Relaxed structures: Fm-3m Au(111) on C2/c PrNbO4(22-1)

14 cells of Au(111) on 2 of PrNbO4(22-1), with [2-31] along [102]; the film is strained by +3.0% and −0.1% in the plane and −1.9% along its normal. The learned potential PET-MAD placed the film on the substrate, for up to three pairs of terminations. DFT then relaxed up to 6 Å on each side of the interface, with the rest of the substrate held and the rest of the film rigid, and the same atoms of each slab alone.

The interface (Au70Nb24O96Pr24), relaxed in r2SCAN+rVV10:
214
Lattice="-0.2371 7.7992 0 -13.5174 0 0 0 0 43.2" pbc="T T F"
O -12.493 5.948 6.668
O -5.734 5.948 6.668
O -7.281 0.708 7.583
O -0.522 0.708 7.583
O -9.793 6.45 7.739
O -3.034 6.45 7.739
O -9.834 1.978 7.886
O -3.075 1.978 7.886
Nb -8.914 0.342 8.286
Nb -2.156 0.342 8.286
Pr -12.196 2.09 8.358
Pr -5.437 2.09 8.358
Pr -8.921 4.276 8.404
Pr -2.163 4.276 8.404
Nb -12.114 6.051 8.359
Nb -5.355 6.051 8.359
O -11.259 4.345 8.758
O -4.5 4.345 8.758
O -11.455 0.057 9.057
O -4.696 0.057 9.057
O -7.086 5.659 9.081
O -0.327 5.659 9.081
O -7.424 2.661 9.663
O -0.666 2.661 9.663
O -8.7 0.06 10.117
O -1.941 0.06 10.117
O -11.631 2.532 10.705
O -4.873 2.532 10.705
O -9.33 4.614 10.677
O -2.571 4.614 10.677
O -11.844 5.933 11.065
O -5.085 5.933 11.065
Nb -11.048 4.254 11.335
Nb -4.289 4.254 11.335
Pr -7.55 6.246 11.391
Pr -0.791 6.246 11.391
Pr -10.694 0.371 11.478
Pr -3.935 0.371 11.478
Nb -7.243 2.349 11.497
Nb -0.485 2.349 11.497
O -13.172 0.68 11.902
O -6.413 0.68 11.902
O -8.961 2.078 12.118
O -2.202 2.078 12.118
O -13.4 4.041 12.111
O -6.641 4.041 12.111
O -9.526 6.656 12.82
O -2.767 6.656 12.82
O -10.831 4.024 13.164
O -4.072 4.024 13.164
O -11.158 0.855 13.825
O -4.4 0.855 13.825
O -13.688 6.603 13.827
O -6.929 6.603 13.827
O -6.966 2.219 14.093
O -0.207 2.219 14.093
Nb -12.885 0.533 14.41
Nb -6.126 0.533 14.41
Pr -9.423 2.487 14.502
Pr -2.664 2.487 14.502
Pr -12.785 4.439 14.55
Pr -6.027 4.439 14.55
Nb -9.323 6.393 14.641
Nb -2.564 6.393 14.641
O -8.483 4.707 14.959
O -1.725 4.707 14.959
O -8.52 0.323 15.224
O -1.762 0.323 15.224
O -11.05 6.071 15.226
O -4.291 6.071 15.226
O -11.378 2.902 15.888
O -4.619 2.902 15.888
O -12.682 0.27 16.232
O -5.924 0.27 16.232
O -8.781 2.849 16.895
O -2.022 2.849 16.895
O -13.247 4.9 16.893
O -6.488 4.9 16.893
O -9.055 6.264 17.161
O -2.296 6.264 17.161
Nb -8.215 4.578 17.479
Nb -1.456 4.578 17.479
Pr -7.879 0.685 17.618
Pr -1.12 0.685 17.618
Pr -11.512 6.532 17.57
Pr -4.753 6.532 17.57
Nb -11.175 2.639 17.709
Nb -4.416 2.639 17.709
O -10.335 0.953 18.027
O -3.576 0.953 18.027
O -12.902 2.317 18.295
O -6.143 2.317 18.295
O -10.609 4.368 18.293
O -3.851 4.368 18.293
O -13.466 6.947 18.956
O -6.708 6.947 18.956
O -8.013 4.315 19.3
O -1.254 4.315 19.3
O -8.333 1.086 19.995
O -1.575 1.081 19.995
O -10.882 6.917 19.991
O -4.114 6.915 19.989
O -10.896 2.486 20.235
O -4.13 2.495 20.225
Nb -10.053 0.817 20.621
Nb -3.3 0.819 20.618
Pr -13.363 2.764 20.62
Pr -6.594 2.772 20.618
Pr -9.976 4.735 20.684
Pr -3.217 4.736 20.687
Nb -13.257 6.7 20.776
Nb -6.506 6.709 20.783
O -12.439 5.01 21.096
O -5.688 5.014 21.091
O -12.443 0.609 21.394
O -5.67 0.628 21.368
O -1.451 6.348 21.418
O -8.231 6.364 21.397
O -8.613 3.123 21.918
O -1.865 3.119 21.928
O -9.896 0.502 22.46
O -3.133 0.501 22.456
O -12.645 3.086 22.956
O -5.841 3.095 22.971
O -10.43 5.284 23.016
O -3.679 5.285 23.015
O -6.254 6.612 23.258
O -12.99 6.583 23.361
Nb -12.171 4.852 23.589
Nb -5.435 4.89 23.572
Nb -8.422 2.839 23.74
Nb -1.654 2.832 23.747
Pr -8.605 6.716 23.733
Pr -1.847 6.703 23.748
Pr -11.877 1.051 23.785
Pr -5.106 1.051 23.777
O -7.52 1.19 24.03
O -0.754 1.182 24.044
O -7.711 4.51 24.27
O -0.976 4.5 24.312
O -10.092 2.57 24.42
O -3.31 2.537 24.465
O -11.81 4.703 25.336
O -5.134 4.967 25.334
Au -3.954 7.093 26.832
Au -11.514 0.163 26.929
Au -8.686 0.667 26.884
Au -1.137 7.487 26.914
Au -5.827 1.189 26.976
Au -2.726 1.941 26.967
Au -13.419 2.358 27.041
Au -10.547 2.884 27.008
Au -7.753 3.452 27.037
Au -2.127 4.785 27.003
Au -9.692 5.766 26.996
Au -6.935 6.349 26.996
Au -4.863 3.807 27.143
Au -12.857 5.285 27.162
Au -2.468 0.237 29.337
Au -10.211 1.291 29.344
Au -7.351 1.845 29.348
Au -1.585 3.037 29.314
Au -12.201 3.527 29.325
Au -9.374 4.104 29.322
Au -6.497 4.662 29.333
Au -3.641 5.264 29.31
Au -11.344 6.329 29.334
Au -5.566 7.393 29.322
Au -13.101 0.738 29.36
Au -4.456 2.379 29.375
Au -0.763 5.815 29.387
Au -8.467 6.892 29.37
Au -6.948 0.206 31.648
Au -4.069 0.764 31.648
Au -1.189 1.321 31.648
Au -11.827 1.878 31.648
Au -8.947 2.435 31.648
Au -6.068 2.992 31.648
Au -3.188 3.549 31.648
Au -0.308 4.106 31.648
Au -10.946 4.663 31.648
Au -8.066 5.22 31.648
Au -5.187 5.777 31.648
Au -2.307 6.335 31.648
Au -12.945 6.891 31.648
Au -10.065 7.449 31.648
Au -11.446 0.217 33.967
Au -8.566 0.775 33.967
Au -5.686 1.332 33.967
Au -2.807 1.889 33.967
Au -13.444 2.446 33.967
Au -10.565 3.003 33.967
Au -7.685 3.56 33.967
Au -4.805 4.117 33.967
Au -1.926 4.674 33.967
Au -12.563 5.231 33.967
Au -9.684 5.788 33.967
Au -6.804 6.345 33.967
Au -3.925 6.902 33.967
Au -1.045 7.46 33.967
Au -2.428 0.222 36.339
Au -13.066 0.779 36.339
Au -10.186 1.336 36.339
Au -7.306 1.893 36.339
Au -4.427 2.45 36.339
Au -1.547 3.007 36.339
Au -12.185 3.565 36.339
Au -9.305 4.122 36.339
Au -6.426 4.679 36.339
Au -3.546 5.236 36.339
Au -0.666 5.793 36.339
Au -11.304 6.35 36.339
Au -8.424 6.907 36.339
Au -5.545 7.464 36.339

The strained slab of Fm-3m Au(111) alone (Au70), relaxed in r2SCAN+rVV10:
70
Lattice="-0.2371 7.7992 0 -13.5174 0 0 0 0 22.4" pbc="T T F"
Au -11.521 0.218 6.549
Au -8.641 0.775 6.549
Au -5.761 1.333 6.549
Au -2.88 1.889 6.549
Au -13.518 2.446 6.548
Au -10.639 3.004 6.548
Au -7.76 3.561 6.549
Au -4.88 4.118 6.549
Au -2.001 4.675 6.549
Au -12.638 5.232 6.548
Au -9.759 5.79 6.548
Au -6.88 6.347 6.548
Au -4 6.903 6.548
Au -1.12 7.46 6.548
Au -2.486 0.225 8.893
Au -13.124 0.782 8.893
Au -10.244 1.34 8.892
Au -7.365 1.897 8.892
Au -4.485 2.454 8.892
Au -1.605 3.01 8.892
Au -12.243 3.568 8.892
Au -9.364 4.126 8.892
Au -6.484 4.682 8.892
Au -3.604 5.239 8.893
Au -0.724 5.796 8.892
Au -11.362 6.354 8.892
Au -8.482 6.91 8.893
Au -5.603 7.467 8.892
Au -6.964 0.235 11.2
Au -4.085 0.792 11.2
Au -1.205 1.349 11.2
Au -11.843 1.907 11.2
Au -8.963 2.464 11.2
Au -6.084 3.021 11.2
Au -3.204 3.578 11.2
Au -0.324 4.135 11.2
Au -10.962 4.692 11.2
Au -8.082 5.249 11.2
Au -5.203 5.806 11.2
Au -2.323 6.363 11.2
Au -12.961 6.92 11.2
Au -10.081 7.477 11.2
Au -11.461 0.246 13.52
Au -8.582 0.803 13.52
Au -5.702 1.36 13.52
Au -2.822 1.917 13.52
Au -13.46 2.474 13.52
Au -10.581 3.032 13.52
Au -7.701 3.589 13.52
Au -4.821 4.146 13.52
Au -1.942 4.703 13.52
Au -12.579 5.26 13.52
Au -9.7 5.817 13.52
Au -6.82 6.374 13.52
Au -3.94 6.931 13.52
Au -1.061 7.488 13.52
Au -2.444 0.251 15.892
Au -13.082 0.808 15.892
Au -10.202 1.365 15.892
Au -7.322 1.922 15.892
Au -4.443 2.479 15.892
Au -1.563 3.036 15.892
Au -12.201 3.593 15.892
Au -9.321 4.15 15.892
Au -6.441 4.707 15.892
Au -3.562 5.265 15.892
Au -0.682 5.822 15.892
Au -11.32 6.379 15.892
Au -8.44 6.936 15.892
Au -5.561 7.493 15.892
